Relaxed structures from a DFT study of V4Al23 (P63/mmc)

They can include metastable forms and reference structures, such as a clean host or a free molecule. Learned potentials proposed many of the starting structures, and made any amorphous part.

A crystal (V4Al23), relaxed in rev-vdW-DF2:
{"group": "P6_3/mmc", "cell": {"a": 7.668, "c": 17.001}, "sites": [["Al", "4f", "1/3", "2/3", 0.6161], ["Al", "6h", 0.126, 0.252, 0.25], ["Al", "12k", 0.082, 0.541, 0.1664], ["Al", "12k", 0.1254, 0.2508, 0.6165], ["Al", "12k", 0.2107, 0.4213, 0.0295], ["V", "2a", 0, 0, 0], ["V", "6h", 0.2186, 0.4372, 0.75]]}
